Relaxed structures: P21/m V2O5(001) on P-4m2 HgCdTe2(100) [zincblende (110)]

4 cells of V2O5(001) on 3 of HgCdTe2(100), with [100] along [001]; the film is strained by +4.9% and −2.6% in the plane and +0.7% along its normal. The learned potential PET-MAD placed the film on the substrate, for up to three pairs of terminations. DFT then relaxed up to 6 Å on each side of the interface, with the rest of the substrate held and the rest of the film rigid, and the same atoms of each slab alone.

The interface (15 Cd, 15 Hg, 120 O, 30 Te and 48 V atoms), relaxed in r2SCAN+rVV10:
228
Lattice="0 6.5552 0 -13.8267 0 0 0 0 57.6" pbc="T T F"
Te -11.525 4.779 7.071
Te -6.916 4.779 7.071
Te -2.307 4.779 7.071
Hg -9.219 6.106 7.87
Hg -4.61 6.106 7.87
Hg -0.001 6.106 7.87
Cd -11.52 3.359 9.511
Cd -6.911 3.359 9.511
Cd -2.302 3.359 9.511
Te -13.825 1.704 9.613
Te -9.216 1.704 9.613
Te -4.607 1.704 9.613
Hg -9.218 0 11.893
Hg -4.609 0 11.893
Hg 0 0 11.893
Te -11.522 4.909 11.893
Te -6.913 4.909 11.893
Te -2.304 4.909 11.893
Te -9.218 1.646 14.198
Te -4.609 1.646 14.198
Te 0 1.646 14.198
Cd -11.522 3.278 14.198
Cd -6.913 3.278 14.198
Cd -2.304 3.278 14.198
Hg -9.218 0 16.502
Hg -4.609 0 16.502
Hg 0 0 16.502
Te -11.522 4.909 16.502
Te -6.913 4.909 16.502
Te -2.304 4.909 16.502
Te -9.218 1.646 18.807
Te -4.609 1.646 18.807
Te 0 1.646 18.807
Cd -11.522 3.278 18.807
Cd -6.913 3.278 18.807
Cd -2.304 3.278 18.807
Hg -9.218 0 21.111
Hg -4.609 0 21.111
Hg 0 0 21.111
Te -11.522 4.909 21.111
Te -6.913 4.909 21.111
Te -2.304 4.909 21.111
Te -9.218 1.646 23.416
Te -4.609 1.646 23.416
Te 0 1.646 23.416
Cd -11.522 3.278 23.416
Cd -6.913 3.278 23.416
Cd -2.304 3.278 23.416
Te -11.516 4.993 25.627
Te -2.327 4.994 25.625
Te -6.922 4.976 25.671
Hg -9.201 0.124 25.888
Hg -4.642 0.123 25.887
Hg -0.007 0.095 25.864
Cd -11.6 3.079 27.676
Cd -2.262 3.076 27.669
Cd -6.927 3.239 27.899
Te -9.25 1.65 28.147
Te -4.605 1.644 28.148
Te -0.017 1.518 28.196
O -12.061 4.54 29.437
O -1.848 4.54 29.437
O -8.522 4.579 29.452
O -5.404 4.574 29.453
O -12.11 0.211 30.802
O -1.805 0.213 30.8
O -8.649 0.19 30.871
O -5.27 0.191 30.867
V -12.124 5.005 30.971
V -8.659 4.962 30.996
V -5.26 4.965 30.996
V -1.791 5.007 30.971
O -12.141 2.83 31.572
O -8.684 2.818 31.566
O -5.232 2.818 31.567
O -1.776 2.831 31.573
O -10.397 4.815 31.617
O -3.52 4.817 31.613
O -0.045 4.838 31.578
O -6.959 4.79 31.693
V -12.14 1.35 32.205
V -8.684 1.343 32.231
V -5.233 1.343 32.231
V -1.776 1.35 32.204
O -0.045 0.959 32.619
O -10.414 0.966 32.661
O -6.958 0.977 32.7
O -3.503 0.965 32.658
O -12.143 5.505 33.156
O -8.688 5.504 33.234
O -5.229 5.504 33.23
O -1.774 5.505 33.154
V -6.959 5.147 33.737
V -10.416 5.158 33.7
V -3.501 5.158 33.698
V -0.045 5.167 33.671
O -12.152 1.691 34.239
O -1.765 1.691 34.239
O -0.046 3.657 34.242
O -8.696 1.681 34.265
O -5.22 1.681 34.264
O -10.428 3.646 34.262
O -6.958 3.634 34.291
O -3.489 3.647 34.26
V -10.423 1.545 34.921
V -6.958 1.538 34.925
V -3.494 1.546 34.921
V -0.045 1.557 34.916
O -0.046 6.287 35.025
O -10.447 6.282 35.054
O -6.957 6.28 35.084
O -3.471 6.282 35.052
O -10.415 1.96 36.425
O -6.958 1.96 36.425
O -3.502 1.96 36.425
O -0.045 1.96 36.425
O -12.143 4.363 36.508
O -8.687 4.363 36.508
O -5.23 4.363 36.508
O -1.773 4.363 36.508
O -12.143 0.079 37.848
O -8.687 0.079 37.848
O -5.23 0.079 37.848
O -1.773 0.079 37.848
V -12.144 4.828 38.015
V -8.688 4.828 38.015
V -5.231 4.828 38.015
V -1.774 4.828 38.015
O -12.143 2.713 38.69
O -8.687 2.713 38.69
O -5.23 2.713 38.69
O -1.773 2.713 38.69
O -10.415 4.694 38.677
O -6.959 4.694 38.677
O -3.502 4.694 38.677
O -0.045 4.694 38.677
V -12.145 1.19 39.24
V -8.688 1.19 39.24
V -5.232 1.19 39.24
V -1.775 1.19 39.24
O -10.415 0.825 39.73
O -6.959 0.825 39.73
O -3.502 0.825 39.73
O -0.045 0.825 39.73
O -12.144 5.458 40.245
O -8.687 5.458 40.245
O -5.231 5.458 40.245
O -1.774 5.458 40.245
V -10.416 5.093 40.734
V -6.959 5.093 40.734
V -3.502 5.093 40.734
V -0.046 5.093 40.734
O -12.144 1.586 41.299
O -8.687 1.586 41.299
O -5.23 1.586 41.299
O -1.774 1.586 41.299
O -10.415 3.57 41.284
O -6.959 3.57 41.284
O -3.502 3.57 41.284
O -0.045 3.57 41.284
V -10.416 1.453 41.96
V -6.96 1.453 41.96
V -3.503 1.453 41.96
V -0.046 1.453 41.96
O -10.415 6.203 42.127
O -6.959 6.203 42.127
O -3.502 6.203 42.127
O -0.045 6.203 42.127
O -10.415 1.921 43.467
O -6.958 1.921 43.467
O -3.502 1.921 43.467
O -0.045 1.921 43.467
O -12.143 4.324 43.549
O -8.687 4.324 43.549
O -5.23 4.324 43.549
O -1.773 4.324 43.549
O -12.143 0.04 44.89
O -8.687 0.04 44.89
O -5.23 0.04 44.89
O -1.773 0.04 44.89
V -12.146 4.802 45.041
V -8.689 4.802 45.041
V -5.232 4.802 45.041
V -1.776 4.802 45.041
O -12.146 2.652 45.726
O -8.689 2.652 45.726
O -5.232 2.652 45.726
O -1.776 2.652 45.726
O -10.418 4.63 45.701
O -6.961 4.63 45.701
O -3.504 4.63 45.701
O -0.048 4.63 45.701
V -12.149 1.149 46.28
V -8.693 1.149 46.28
V -5.236 1.149 46.28
V -1.779 1.149 46.28
O -10.419 0.786 46.746
O -6.962 0.786 46.746
O -3.506 0.786 46.746
O -0.049 0.786 46.746
O -12.146 5.311 47.298
O -8.69 5.311 47.298
O -5.233 5.311 47.298
O -1.776 5.311 47.298
V -10.42 4.954 47.782
V -6.963 4.954 47.782
V -3.506 4.954 47.782
V -0.05 4.954 47.782
O -12.146 1.477 48.35
O -8.69 1.477 48.35
O -5.233 1.477 48.35
O -1.776 1.477 48.35
O -10.417 3.463 48.381
O -6.96 3.463 48.381
O -3.504 3.463 48.381
O -0.047 3.463 48.381
V -10.418 1.315 49.014
V -6.961 1.315 49.014
V -3.505 1.315 49.014
V -0.048 1.315 49.014
O -10.417 6.066 49.152
O -6.96 6.066 49.152
O -3.504 6.066 49.152
O -0.047 6.066 49.152
O -10.419 1.743 50.51
O -6.962 1.743 50.51
O -3.506 1.743 50.51
O -0.049 1.743 50.51

The strained slab of P21/m V2O5(001) alone (120 O and 48 V atoms), relaxed in r2SCAN+rVV10:
168
Lattice="0 6.5552 0 -13.8267 0 0 0 0 34.56" pbc="T T F"
O -12.142 4.501 6.763
O -8.685 4.501 6.763
O -5.229 4.501 6.763
O -1.772 4.501 6.763
O -12.142 0.2 8.11
O -8.685 0.2 8.11
O -5.229 0.2 8.11
O -1.772 0.2 8.11
V -12.142 4.936 8.259
V -8.685 4.936 8.259
V -5.229 4.936 8.259
V -1.772 4.936 8.259
O -12.143 2.803 8.897
O -8.686 2.803 8.898
O -5.229 2.803 8.898
O -1.773 2.803 8.897
O -10.414 4.788 8.917
O -6.957 4.788 8.917
O -3.501 4.788 8.917
O -0.044 4.788 8.917
V -12.143 1.299 9.479
V -8.686 1.299 9.48
V -5.229 1.299 9.48
V -1.773 1.299 9.479
O -10.414 0.95 9.978
O -0.044 0.95 9.978
O -6.957 0.95 9.978
O -3.501 0.95 9.978
O -12.143 5.494 10.501
O -8.686 5.494 10.501
O -5.229 5.494 10.501
O -1.773 5.494 10.501
V -10.414 5.132 10.994
V -6.958 5.132 10.994
V -3.501 5.132 10.994
V -0.044 5.132 10.994
O -10.414 3.622 11.55
O -6.957 3.622 11.55
O -3.501 3.623 11.55
O -0.044 3.622 11.55
O -12.142 1.648 11.561
O -8.685 1.648 11.561
O -5.229 1.648 11.561
O -1.772 1.648 11.561
V -10.413 1.492 12.217
V -6.956 1.492 12.217
V -3.5 1.492 12.217
V -0.043 1.492 12.217
O -10.414 6.238 12.369
O -6.957 6.238 12.369
O -3.501 6.238 12.369
O -0.044 6.238 12.369
O -10.412 1.911 13.722
O -6.955 1.911 13.722
O -3.498 1.911 13.722
O -0.041 1.911 13.722
O -12.14 4.315 13.804
O -8.683 4.315 13.804
O -5.226 4.315 13.804
O -1.77 4.315 13.804
O -12.14 0.03 15.145
O -8.683 0.03 15.145
O -5.226 0.03 15.145
O -1.77 0.03 15.145
V -12.141 4.779 15.312
V -8.684 4.779 15.312
V -5.227 4.779 15.312
V -1.771 4.779 15.312
O -12.14 2.665 15.987
O -8.683 2.665 15.987
O -5.226 2.665 15.987
O -1.77 2.665 15.987
O -10.412 4.645 15.973
O -6.955 4.645 15.973
O -3.498 4.645 15.973
O -0.042 4.645 15.973
V -12.141 1.141 16.537
V -8.685 1.141 16.537
V -5.228 1.141 16.537
V -1.771 1.141 16.537
O -10.412 0.776 17.026
O -6.955 0.776 17.026
O -3.499 0.776 17.026
O -0.042 0.776 17.026
O -12.14 5.409 17.541
O -8.684 5.409 17.541
O -5.227 5.409 17.541
O -1.77 5.409 17.541
V -10.412 5.044 18.031
V -6.956 5.044 18.031
V -3.499 5.044 18.031
V -0.042 5.044 18.031
O -12.14 1.537 18.596
O -8.683 1.537 18.596
O -5.227 1.537 18.596
O -1.77 1.537 18.596
O -10.412 3.521 18.581
O -6.955 3.521 18.581
O -3.498 3.521 18.581
O -0.042 3.521 18.581
V -10.413 1.404 19.257
V -6.956 1.404 19.257
V -3.499 1.404 19.257
V -0.043 1.404 19.257
O -10.412 6.155 19.423
O -6.955 6.155 19.423
O -3.499 6.155 19.423
O -0.042 6.155 19.423
O -10.412 1.872 20.764
O -6.955 1.872 20.764
O -3.498 1.872 20.764
O -0.041 1.872 20.764
O -12.14 4.276 20.846
O -8.683 4.276 20.846
O -5.226 4.276 20.846
O -1.77 4.276 20.846
O -12.14 6.547 22.187
O -8.683 6.547 22.187
O -5.226 6.547 22.187
O -1.77 6.547 22.187
V -12.142 4.754 22.338
V -8.685 4.754 22.338
V -5.229 4.754 22.338
V -1.772 4.754 22.338
O -12.142 2.603 23.023
O -8.685 2.603 23.023
O -5.229 2.603 23.023
O -1.772 2.603 23.023
O -10.414 4.581 22.998
O -6.958 4.581 22.998
O -3.501 4.581 22.998
O -0.044 4.581 22.998
V -12.146 1.101 23.576
V -8.689 1.101 23.576
V -5.232 1.101 23.576
V -1.776 1.101 23.576
O -10.415 0.738 24.043
O -6.959 0.738 24.043
O -3.502 0.738 24.043
O -0.045 0.738 24.043
O -12.143 5.262 24.595
O -8.686 5.262 24.595
O -5.229 5.262 24.595
O -1.773 5.262 24.595
V -10.416 4.905 25.079
V -6.959 4.905 25.079
V -3.503 4.905 25.079
V -0.046 4.905 25.079
O -12.143 1.428 25.647
O -8.686 1.428 25.647
O -5.229 1.428 25.647
O -1.773 1.428 25.647
O -10.414 3.415 25.677
O -6.957 3.415 25.677
O -3.5 3.415 25.677
O -0.044 3.415 25.677
V -10.415 1.266 26.311
V -6.958 1.266 26.311
V -3.501 1.266 26.311
V -0.045 1.266 26.311
O -10.413 6.017 26.449
O -6.957 6.017 26.449
O -3.5 6.017 26.449
O -0.043 6.017 26.449
O -10.415 1.694 27.807
O -6.959 1.694 27.807
O -3.502 1.694 27.807
O -0.045 1.694 27.807

The interface (15 Cd, 15 Hg, 120 O, 30 Te and 48 V atoms), relaxed in r2SCAN+rVV10:
228
Lattice="0 6.5552 0 -13.8267 0 0 0 0 57.6" pbc="T T F"
Te -13.823 1.51 7.041
Te -9.214 1.51 7.041
Te -4.606 1.51 7.041
Cd -11.519 2.846 7.862
Cd -6.91 2.846 7.862
Cd -2.301 2.846 7.862
Hg -13.824 0.12 9.464
Hg -9.215 0.12 9.464
Hg -4.606 0.12 9.464
Te -11.521 4.975 9.633
Te -6.913 4.975 9.633
Te -2.304 4.975 9.633
Te -9.218 1.646 11.887
Te -4.609 1.646 11.887
Te 0 1.646 11.887
Cd -11.522 3.278 11.887
Cd -6.913 3.278 11.887
Cd -2.304 3.278 11.887
Hg -9.218 0 14.191
Hg -4.609 0 14.191
Hg 0 0 14.191
Te -11.522 4.909 14.191
Te -6.913 4.909 14.191
Te -2.304 4.909 14.191
Te -9.218 1.646 16.496
Te -4.609 1.646 16.496
Te 0 1.646 16.496
Cd -11.522 3.278 16.496
Cd -6.913 3.278 16.496
Cd -2.304 3.278 16.496
Hg -9.218 0 18.8
Hg -4.609 0 18.8
Hg 0 0 18.8
Te -11.522 4.909 18.8
Te -6.913 4.909 18.8
Te -2.304 4.909 18.8
Te -9.218 1.646 21.105
Te -4.609 1.646 21.105
Te 0 1.646 21.105
Cd -11.522 3.278 21.105
Cd -6.913 3.278 21.105
Cd -2.304 3.278 21.105
Hg -9.218 0 23.409
Hg -4.609 0 23.409
Hg 0 0 23.409
Te -11.522 4.909 23.409
Te -6.913 4.909 23.409
Te -2.304 4.909 23.409
Te -13.82 1.712 25.633
Te -9.22 1.719 25.624
Te -4.607 1.688 25.671
Cd -6.902 3.348 25.826
Cd -2.308 3.345 25.826
Cd -11.522 3.367 25.834
Hg -9.264 6.18 27.443
Hg -4.616 6.121 27.508
Hg -13.755 6.17 27.459
Te -2.256 4.85 28.149
Te -11.506 4.783 28.219
Te -6.962 4.835 28.163
O -13.198 1.325 29.475
O -9.668 1.322 29.474
O -6.196 1.348 29.48
O -2.823 1.354 29.481
O -13.185 3.542 30.843
O -9.677 3.546 30.836
O -6.211 3.521 30.897
O -2.811 3.519 30.905
V -6.231 1.709 31.016
V -2.796 1.705 31.019
V -13.168 1.75 31.001
V -9.691 1.755 30.998
O -11.429 1.604 31.628
O -6.243 6.145 31.594
O -2.786 6.144 31.592
O -13.157 6.155 31.603
O -9.699 6.157 31.603
O -7.965 1.587 31.653
O -4.514 1.562 31.688
O -1.064 1.582 31.661
V -13.16 4.667 32.228
V -9.697 4.668 32.225
V -6.24 4.66 32.245
V -2.789 4.66 32.248
O -11.428 4.296 32.672
O -7.971 4.3 32.7
O -4.515 4.311 32.735
O -1.058 4.302 32.707
O -13.155 2.297 33.215
O -9.7 2.297 33.209
O -6.244 2.287 33.259
O -2.785 2.285 33.266
V -11.428 1.949 33.719
V -7.973 1.941 33.735
V -1.055 1.939 33.74
V -4.515 1.93 33.757
O -11.426 0.438 34.28
O -7.983 0.43 34.292
O -4.516 0.419 34.31
O -1.046 0.428 34.296
O -13.149 5.02 34.279
O -9.705 5.022 34.276
O -6.251 5.014 34.296
O -2.78 5.013 34.298
V -11.427 4.883 34.95
V -7.977 4.875 34.953
V -4.515 4.865 34.957
V -1.052 4.873 34.954
O -11.425 3.064 35.081
O -7.992 3.06 35.097
O -4.517 3.055 35.117
O -1.037 3.059 35.101
O -13.156 1.147 36.538
O -9.7 1.147 36.538
O -6.243 1.147 36.538
O -2.786 1.147 36.538
O -11.428 5.299 36.456
O -7.971 5.299 36.456
O -4.515 5.299 36.456
O -1.058 5.299 36.456
O -13.156 3.418 37.878
O -9.7 3.418 37.878
O -6.243 3.418 37.878
O -2.786 3.418 37.878
V -13.157 1.612 38.046
V -9.7 1.612 38.046
V -6.244 1.612 38.046
V -2.787 1.612 38.046
O -11.428 1.478 38.707
O -7.972 1.478 38.707
O -4.515 1.478 38.707
O -1.058 1.478 38.707
O -13.156 6.052 38.721
O -9.7 6.052 38.721
O -6.243 6.052 38.721
O -2.786 6.052 38.721
V -13.158 4.529 39.27
V -9.701 4.529 39.27
V -6.245 4.529 39.27
V -2.788 4.529 39.27
O -11.428 4.163 39.76
O -7.972 4.163 39.76
O -4.515 4.163 39.76
O -1.058 4.163 39.76
O -13.157 2.241 40.275
O -9.7 2.241 40.275
O -6.244 2.241 40.275
O -2.787 2.241 40.275
V -11.429 1.876 40.765
V -7.972 1.876 40.765
V -4.515 1.876 40.765
V -1.059 1.876 40.765
O -11.428 0.353 41.314
O -7.972 0.353 41.314
O -4.515 0.353 41.314
O -1.058 0.353 41.314
O -13.156 4.925 41.329
O -9.7 4.925 41.329
O -6.243 4.925 41.329
O -2.787 4.925 41.329
V -11.429 4.792 41.991
V -7.972 4.792 41.991
V -4.516 4.792 41.991
V -1.059 4.792 41.991
O -11.428 2.987 42.157
O -7.972 2.987 42.157
O -4.515 2.987 42.157
O -1.058 2.987 42.157
O -11.428 5.26 43.498
O -7.971 5.26 43.498
O -4.515 5.26 43.498
O -1.058 5.26 43.498
O -13.156 1.108 43.58
O -9.7 1.108 43.58
O -6.243 1.108 43.58
O -2.786 1.108 43.58
O -13.156 3.379 44.92
O -9.7 3.379 44.92
O -6.243 3.379 44.92
O -2.786 3.379 44.92
V -13.159 1.586 45.071
V -9.702 1.586 45.071
V -6.245 1.586 45.071
V -2.789 1.586 45.071
O -11.431 1.413 45.731
O -7.974 1.413 45.731
O -4.517 1.413 45.731
O -1.061 1.413 45.731
O -13.159 5.991 45.757
O -9.702 5.991 45.757
O -6.245 5.991 45.757
O -2.789 5.991 45.757
V -13.162 4.488 46.31
V -9.705 4.488 46.31
V -6.249 4.488 46.31
V -2.792 4.488 46.31
O -11.432 4.125 46.777
O -7.975 4.125 46.777
O -4.519 4.125 46.777
O -1.062 4.125 46.777
O -13.159 2.094 47.328
O -9.703 2.094 47.328
O -6.246 2.094 47.328
O -2.789 2.094 47.328
V -11.433 1.738 47.812
V -7.976 1.738 47.812
V -4.519 1.738 47.812
V -1.062 1.738 47.812
O -11.43 0.247 48.411
O -7.973 0.247 48.411
O -4.517 0.247 48.411
O -1.06 0.247 48.411
O -13.159 4.816 48.38
O -9.703 4.816 48.38
O -6.246 4.816 48.38
O -2.789 4.816 48.38
V -11.431 4.653 49.045
V -7.974 4.653 49.045
V -4.518 4.653 49.045
V -1.061 4.653 49.045
O -11.43 2.849 49.182
O -7.973 2.849 49.182
O -4.516 2.849 49.182
O -1.06 2.849 49.182
O -11.432 5.082 50.541
O -7.975 5.082 50.541
O -4.519 5.082 50.541
O -1.062 5.082 50.541
